Relaxed structures: F-43m YPtSb(100) on P21/c TaON(11-1)

4 cells of YPtSb(100) on 2 of TaON(11-1), with [010] along [101]; the film is strained by +0.1% and −3.8% in the plane and +2.0% along its normal. The learned potential PET-MAD placed the film on the substrate, for up to three pairs of terminations. DFT then relaxed up to 6 Å on each side of the interface, with the rest of the substrate held and the rest of the film rigid, and the same atoms of each slab alone.

The interface (48 N, 48 O, 28 Pt, 28 Sb, 48 Ta and 28 Y atoms), relaxed in r2SCAN+rVV10:
228
Lattice="6.5438 0 0 -0.3362 12.6887 0 0 0 56" pbc="T T F"
O 4.089 2.143 7.34
O 0.649 8.487 7.34
N 1.186 1.317 7.637
N 4.29 7.661 7.637
N 5.754 4.385 7.682
N 2.314 10.729 7.682
O 5.665 0.135 8.096
Ta 5.869 2.36 8.107
O 2.225 6.479 8.096
Ta 2.429 8.705 8.107
Ta 4.271 5.789 8.35
Ta 0.831 12.133 8.35
O 2.901 4.214 8.389
O 6.005 10.558 8.389
Ta 2.66 2.187 8.684
Ta 0.931 5.063 8.653
Ta 5.764 8.532 8.684
Ta 4.035 11.407 8.653
N 3.007 0.143 9.119
N 6.111 6.487 9.119
N 0.81 3.153 9.357
N 3.914 9.498 9.357
O 4.774 2.341 9.705
O 1.334 8.686 9.705
O 3.967 6.031 10.28
O 0.528 12.375 10.28
N 1.282 5.365 10.67
N 4.386 11.709 10.67
N 2.562 2.02 10.855
N 5.666 8.365 10.855
Ta 5.969 6.264 11.16
Ta 2.529 12.609 11.16
Ta 1.175 3.397 11.401
O 5.7 4.272 11.37
Ta 4.279 9.741 11.401
O 2.26 10.617 11.37
Ta 4.399 2.723 11.627
Ta 0.959 9.067 11.627
O 6.407 1.862 11.712
O 2.967 8.206 11.712
Ta 2.67 6.247 11.9
Ta 5.774 12.591 11.9
N 3.019 4.136 12.155
N 6.123 10.48 12.155
N 4.255 0.787 12.383
N 0.815 7.132 12.383
O 1.554 0.071 12.714
O 4.658 6.415 12.714
O 0.877 3.72 13.387
O 3.981 10.065 13.387
N 4.733 3.007 13.721
N 1.293 9.351 13.721
N 2.523 6.002 13.951
N 5.626 12.346 13.951
Ta 2.867 3.895 14.209
Ta 5.971 10.239 14.209
O 2.597 1.918 14.439
O 5.701 8.262 14.439
Ta 4.587 1.079 14.482
Ta 1.147 7.424 14.482
Ta 1.284 0.358 14.684
O 6.378 5.863 14.727
Ta 4.388 6.702 14.684
O 2.938 12.207 14.727
Ta 6.108 3.886 14.958
Ta 2.668 10.23 14.958
N 6.453 1.779 15.215
N 3.013 8.124 15.215
N 4.243 4.774 15.445
N 0.803 11.119 15.445
O 1.554 4.061 15.779
O 4.658 10.405 15.779
O 4.317 1.366 16.452
O 0.877 7.71 16.452
N 1.629 0.652 16.786
N 4.733 6.997 16.786
N 5.963 3.648 17.016
N 2.523 9.992 17.016
Ta 6.307 1.541 17.273
Ta 2.867 7.885 17.273
Ta 4.587 5.069 17.547
O 2.597 5.908 17.504
Ta 1.147 11.414 17.547
O 5.701 12.252 17.504
Ta 1.284 4.348 17.749
Ta 4.388 10.692 17.749
O 3.274 3.509 17.792
O -0.166 9.853 17.792
Ta 3.004 1.532 18.023
Ta 6.108 7.876 18.023
N -0.091 5.769 18.28
N 3.013 12.114 18.28
N 1.139 2.42 18.51
N 4.243 8.765 18.51
O 4.994 1.707 18.844
O 1.554 8.051 18.844
O 4.317 5.356 19.517
O 0.877 11.701 19.517
N 1.625 4.644 19.844
N 4.729 10.999 19.849
N 2.853 1.286 20.09
N 5.957 7.633 20.076
Ta 6.297 5.527 20.326
Ta 2.874 11.879 20.333
O 2.591 9.909 20.532
Ta 1.475 2.715 20.62
O 6.02 3.554 20.553
Ta 4.576 9.053 20.604
Ta 4.697 2.002 20.84
Ta 1.29 8.363 20.807
O 0.167 1.142 20.878
O 3.287 7.508 20.862
Ta 3.014 5.499 21.07
Ta 6.107 11.859 21.084
N -0.109 9.755 21.31
N 3.319 3.415 21.377
N 1.159 6.42 21.547
N 4.577 0.043 21.599
O 4.991 5.714 21.884
O 1.6 12.018 21.984
O 1.173 3.025 22.555
O 4.257 9.448 22.606
N 4.994 2.284 22.894
N 1.692 8.651 22.87
N 2.82 5.296 23.119
N 5.974 11.59 23.134
Ta -0.183 9.553 23.389
Ta 3.118 3.186 23.513
Ta 1.446 6.693 23.54
Ta 4.946 0.345 23.645
O 6.077 7.553 23.582
O 2.912 1.163 23.766
Ta 4.66 5.936 23.865
Ta 1.277 12.286 23.904
O 0.146 5.229 23.951
Ta 6.36 3.17 24.094
Ta 3.102 9.404 24.229
N 0.238 1.038 24.338
O 3.324 11.669 24.499
N 4.562 4.139 24.584
N 3.172 7.423 24.604
N 1.24 10.334 24.668
O 1.699 3.296 24.998
O 5.149 9.63 24.951
Pt 5.645 1.423 26.059
Pt 4.76 7.357 26.109
Y 0.153 9.539 26.756
Y 3.419 12.279 27.087
Y 1.025 3.12 27.193
Sb 0.208 6.192 27.369
Sb 3.429 9.275 27.517
Sb 4.055 2.813 27.571
Sb 0.28 12.47 27.56
Y 3.373 5.869 27.703
Pt 1.615 7.932 28.855
Pt 5.135 10.845 29.007
Pt 2.328 1.284 29.065
Pt 5.565 4.441 29.104
Sb 0.622 2.881 30.7
Y 0.516 6.121 30.742
Y 3.537 9.172 30.709
Sb 0.246 9.293 30.715
Sb 3.56 12.371 30.701
Y 3.883 2.867 30.792
Sb 3.793 6.011 30.805
Y 0.286 12.402 30.756
Pt 5.502 1.289 32.407
Pt 2.146 4.461 32.407
Pt 5.334 7.633 32.407
Pt 1.978 10.806 32.407
Y 0.549 2.876 34.101
Sb 3.821 2.876 34.072
Sb 0.465 6.048 34.072
Y 3.737 6.048 34.101
Y 0.381 9.22 34.101
Sb 3.653 9.22 34.072
Sb 0.297 12.392 34.072
Y 3.569 12.393 34.101
Pt 2.23 1.289 35.754
Pt 5.418 4.461 35.754
Pt 2.062 7.633 35.754
Pt 5.25 10.806 35.754
Sb 0.549 2.876 37.42
Y 3.821 2.876 37.448
Y 0.465 6.048 37.448
Sb 3.737 6.048 37.42
Sb 0.381 9.22 37.42
Y 3.653 9.22 37.448
Y 0.297 12.393 37.448
Sb 3.569 12.392 37.42
Pt 5.502 1.289 39.101
Pt 2.146 4.461 39.101
Pt 5.334 7.633 39.101
Pt 1.978 10.806 39.101
Y 0.549 2.876 40.795
Sb 3.821 2.876 40.767
Sb 0.465 6.048 40.767
Y 3.737 6.048 40.795
Y 0.381 9.22 40.795
Sb 3.653 9.22 40.767
Sb 0.297 12.392 40.767
Y 3.569 12.393 40.795
Pt 2.23 1.289 42.448
Pt 5.418 4.461 42.448
Pt 2.062 7.633 42.448
Pt 5.25 10.806 42.448
Sb 0.553 2.875 44.094
Y 3.824 2.876 44.123
Y 0.467 6.05 44.122
Sb 3.739 6.049 44.094
Sb 0.385 9.22 44.094
Y 3.656 9.22 44.123
Y 0.299 12.394 44.122
Sb 3.571 12.393 44.094
Pt 5.501 1.288 45.778
Pt 2.145 4.463 45.77
Pt 5.333 7.632 45.778
Pt 1.977 10.807 45.77
Y 0.619 2.818 47.454
Sb 3.76 2.822 47.463
Sb 0.526 6.098 47.466
Y 3.67 6.105 47.461
Y 0.451 9.162 47.454
Sb 3.592 9.166 47.463
Sb 0.358 12.442 47.466
Y 3.502 12.45 47.461
Pt 5.414 4.459 48.669
Pt 5.246 10.804 48.669

The strained slab of F-43m YPtSb(100) alone (28 Pt, 28 Sb and 28 Y atoms), relaxed in r2SCAN+rVV10:
84
Lattice="6.5438 0 0 -0.3362 12.6887 0 0 0 35.84" pbc="T T F"
Pt 5.521 1.296 6.71
Pt 5.353 7.641 6.71
Sb 3.797 2.917 7.849
Sb 0.534 6.019 7.849
Sb 3.629 9.261 7.849
Sb 0.366 12.364 7.849
Y 0.669 2.969 7.938
Y 3.663 5.967 7.938
Y 0.501 9.314 7.938
Y 3.495 12.311 7.938
Pt 2.249 1.296 9.6
Pt 5.437 4.468 9.591
Pt 2.081 7.64 9.6
Pt 5.269 10.812 9.591
Sb 0.575 2.887 11.223
Y 3.85 2.877 11.249
Sb 3.756 6.048 11.223
Y 0.48 6.059 11.248
Sb 0.407 9.232 11.223
Y 3.682 9.222 11.249
Y 0.312 12.403 11.248
Sb 3.588 12.393 11.223
Pt 5.522 1.295 12.893
Pt 2.166 4.468 12.893
Pt 5.353 7.64 12.893
Pt 1.998 10.812 12.893
Y 0.569 2.882 14.587
Sb 3.841 2.882 14.559
Sb 0.485 6.054 14.559
Y 3.757 6.054 14.587
Y 0.401 9.226 14.587
Sb 3.673 9.226 14.559
Sb 0.317 12.399 14.559
Y 3.588 12.399 14.587
Pt 2.25 1.295 16.24
Pt 5.437 4.468 16.24
Pt 2.082 7.64 16.24
Pt 5.269 10.812 16.24
Sb 0.569 2.882 17.906
Y 3.841 2.882 17.934
Y 0.485 6.054 17.934
Sb 3.757 6.054 17.906
Sb 0.401 9.226 17.906
Y 3.672 9.226 17.934
Y 0.317 12.399 17.934
Sb 3.588 12.399 17.906
Pt 5.522 1.295 19.587
Pt 2.166 4.468 19.587
Pt 5.353 7.64 19.587
Pt 1.998 10.812 19.587
Y 0.569 2.882 21.281
Sb 3.841 2.882 21.253
Sb 0.485 6.054 21.253
Y 3.757 6.054 21.281
Y 0.401 9.226 21.281
Sb 3.673 9.226 21.253
Sb 0.317 12.399 21.253
Y 3.588 12.399 21.281
Pt 2.25 1.295 22.934
Pt 5.437 4.468 22.934
Pt 2.082 7.64 22.934
Pt 5.269 10.812 22.934
Sb 0.572 2.881 24.581
Y 3.843 2.882 24.61
Y 0.486 6.056 24.608
Sb 3.758 6.055 24.58
Sb 0.404 9.226 24.581
Y 3.675 9.226 24.61
Y 0.318 12.4 24.608
Sb 3.59 12.399 24.58
Pt 5.52 1.294 26.264
Pt 2.164 4.469 26.256
Pt 5.352 7.638 26.264
Pt 1.996 10.813 26.256
Y 0.638 2.824 27.94
Sb 3.779 2.828 27.949
Y 3.69 6.111 27.947
Y 0.47 9.168 27.94
Sb 3.611 9.172 27.949
Y 3.522 12.456 27.947
Sb 0.546 6.104 27.952
Sb 0.378 12.448 27.952
Pt 5.434 4.465 29.155
Pt 5.266 10.81 29.155
